Relaxed surfaces of NiIn (P6/mmm)

Miller indices refer to the conventional cell with roughly a = 5.2 Å, c = 4.3 Å. A slab's termination, or an adsorbate's site, needn't be the most stable one. Unless it was free, the lattice is the bulk crystal's, which may come from another functional.

A (0001) slab (12 In and 12 Ni atoms), relaxed in r2SCAN with the first 12 atoms held:
24
Lattice="5.2178 0 0 -2.6089 4.5188 0 0 0 29.4993" pbc="T T F"
In 0 0 11.501
Ni 2.609 0 11.501
Ni -1.304 2.259 11.501
Ni 1.304 2.259 11.501
In 2.609 1.506 13.667
In 0 3.013 13.667
In 0 0 15.832
Ni 2.609 0 15.832
Ni -1.304 2.259 15.832
Ni 1.304 2.259 15.832
In 2.609 1.506 17.998
In 0 3.013 17.998
In 0 0 6.927
Ni 2.609 0 7.243
Ni -1.304 2.259 7.243
Ni 1.304 2.259 7.243
In 2.609 1.506 9.337
In 0 3.013 9.337
Ni 2.609 0 20.156
Ni -1.304 2.259 20.156
Ni 1.304 2.259 20.156
In 0 0 20.254
In 2.609 1.506 22.366
In 0 3.013 22.366

A (0001) slab (12 In and 12 Ni atoms), relaxed in r2SCAN:
24
Lattice="5.2178 0 0 -2.6089 4.5188 0 0 0 31.6649" pbc="T T F"
In 2.609 1.506 7.304
In 0 0 9.108
Ni -1.253 2.289 9.368
Ni 1.253 2.289 9.368
Ni 0 4.459 9.368
In 2.609 1.506 11.459
In 0 3.013 11.547
In 0 0 13.66
Ni 2.609 0.026 13.661
Ni 1.327 2.246 13.661
Ni 3.891 2.246 13.661
In 0 3.013 15.799
In 2.609 1.506 15.866
In 0 0 18.005
Ni -1.282 2.272 18.004
Ni 1.282 2.272 18.004
Ni 0 4.493 18.004
In 2.609 1.506 20.118
In 0 3.013 20.205
Ni 2.609 0.06 22.297
Ni 1.356 2.23 22.297
Ni 3.862 2.23 22.297
In 0 0 22.557
In 0 3.013 24.361

A (10-10) slab (18 In and 18 Ni atoms), relaxed in r2SCAN:
36
Lattice="5.2178 0 0 0 8.6624 0 0 0 27.8963" pbc="T T F"
In 0 0 7.151
Ni 2.609 0 7.407
In 2.609 2.281 8.593
In 2.609 6.382 8.593
Ni 1.312 0 9.41
Ni 3.906 0 9.41
Ni 1.35 4.331 9.561
Ni 3.868 4.331 9.561
In 0 2.165 10.121
In 0 6.498 10.121
Ni 0 0 11.645
In 2.609 0 11.663
Ni 0 4.331 11.671
In 2.609 4.331 11.787
In 0 2.159 13.176
In 0 6.503 13.176
Ni 1.324 0 13.913
Ni 3.894 0 13.913
Ni 1.285 4.331 13.983
Ni 3.933 4.331 13.983
In 2.609 2.172 14.72
In 2.609 6.49 14.72
In 0 0 16.109
Ni 2.609 0 16.225
In 0 4.331 16.233
Ni 2.609 4.331 16.251
In 2.609 2.167 17.775
In 2.609 6.496 17.775
Ni 1.259 0 18.335
Ni 3.959 0 18.335
Ni 1.297 4.331 18.487
Ni 3.921 4.331 18.487
In 0 2.05 19.303
In 0 6.612 19.303
Ni 0 4.331 20.489
In 2.609 4.331 20.745

A (20-21) slab (18 In and 18 Ni atoms), relaxed in r2SCAN:
36
Lattice="5.2178 0 0 2.6089 9.7702 0 0 0 25.0238" pbc="T T F"
In 5.218 0.524 7.104
In 5.218 7.838 7.459
In 2.609 5.078 7.621
Ni 2.609 7.785 7.635
Ni 1.346 2.763 7.708
Ni 3.871 2.763 7.708
In 5.218 4.424 9.137
Ni 3.907 6.658 9.422
Ni 6.528 6.658 9.422
Ni 5.218 1.76 9.498
In 2.609 1.661 9.612
In 2.609 8.929 9.927
In 5.218 8.193 11.182
In 2.609 5.574 11.408
Ni 5.218 5.598 11.461
Ni 1.292 0.681 11.589
Ni 3.925 0.681 11.589
In 5.218 2.964 11.837
In 2.609 2.286 13.187
Ni 1.316 4.57 13.435
Ni 3.901 4.57 13.435
In 2.609 9.447 13.616
Ni 5.218 9.423 13.563
In 5.218 6.828 13.842
In 2.609 6.092 15.097
In 5.218 3.59 15.412
Ni 2.609 3.491 15.526
Ni 3.907 8.363 15.602
Ni 6.528 8.363 15.602
In 2.609 0.827 15.887
Ni 1.262 2.488 17.316
Ni 3.955 2.488 17.316
In 5.218 0.173 17.402
Ni 2.609 7.235 17.388
In 5.218 7.183 17.565
In 2.609 4.727 17.92

A (30-31) slab (48 In and 48 Ni atoms), relaxed in r2SCAN:
96
Lattice="5.2178 0 0 0 27.514 0 0 0 25.7214" pbc="T T F"
In 0 27.445 7.081
Ni 2.609 27.325 7.289
In 2.609 24.794 7.624
In 2.609 6.64 7.814
In 0 11.211 7.898
In 0 20.3 7.851
Ni 1.285 8.929 8.075
Ni 3.933 8.929 8.075
Ni 1.324 22.595 8.113
Ni 3.894 22.595 8.113
In 0 4.243 8.542
In 2.609 17.967 8.605
Ni 2.609 4.271 8.708
Ni 0 17.944 8.79
In 2.609 1.698 9.007
In 2.609 10.811 9.222
In 0 15.327 9.167
In 0 24.499 9.249
Ni 1.325 26.764 9.225
Ni 3.893 26.764 9.225
Ni 1.243 13.025 9.371
Ni 3.975 13.025 9.371
Ni 2.609 8.208 10.009
Ni 0 21.91 10.042
In 0 8.116 10.091
In 2.609 21.831 10.154
In 0 1.078 10.619
Ni 1.309 3.355 10.674
Ni 3.909 3.355 10.674
In 2.609 14.854 10.667
Ni 1.301 17.108 10.742
Ni 3.917 17.108 10.742
In 2.609 5.683 10.81
In 0 19.413 10.874
Ni 0 26.044 11.348
In 2.609 26.017 11.34
Ni 2.609 12.303 11.375
In 0 12.262 11.457
In 2.609 9.736 12.137
In 0 23.482 12.139
In 0 5.136 12.173
Ni 1.3 7.445 12.194
Ni 3.918 7.445 12.194
In 2.609 18.88 12.236
Ni 1.293 21.183 12.257
Ni 3.924 21.183 12.257
Ni 0 2.612 12.824
In 2.609 2.615 12.826
In 0 16.355 12.895
Ni 2.609 16.358 12.897
In 0 0.09 13.485
Ni 1.309 11.525 13.527
Ni 3.909 11.525 13.527
In 2.609 13.835 13.548
Ni 1.316 25.302 13.465
Ni 3.902 25.302 13.465
In 0 9.234 13.585
In 2.609 23.002 13.582
Ni 0 6.668 14.347
In 2.609 6.708 14.264
Ni 2.609 20.44 14.373
In 0 20.468 14.381
In 2.609 27.071 14.848
In 0 13.287 14.911
Ni 1.308 1.862 14.98
Ni 3.91 1.862 14.98
Ni 1.3 15.615 15.047
Ni 3.917 15.615 15.047
In 0 4.116 15.054
In 2.609 17.892 15.103
In 2.609 10.854 15.631
In 0 24.653 15.567
Ni 0 10.763 15.712
Ni 2.609 24.574 15.68
Ni 1.366 5.945 16.35
Ni 3.852 5.945 16.35
In 0 8.16 16.5
Ni 1.284 19.72 16.496
Ni 3.934 19.72 16.496
In 2.609 21.985 16.472
In 2.609 3.643 16.554
In 0 17.273 16.715
Ni 2.609 1.027 16.931
Ni 0 14.699 17.014
In 0 1.003 17.116
In 2.609 14.727 17.179
Ni 1.324 10.041 17.646
Ni 3.894 10.041 17.646
Ni 1.285 23.89 17.608
Ni 3.933 23.89 17.608
In 2.609 7.76 17.824
In 0 12.33 17.908
In 2.609 26.184 17.87
In 0 21.69 18.098
Ni 0 19.16 18.433
In 2.609 19.04 18.64
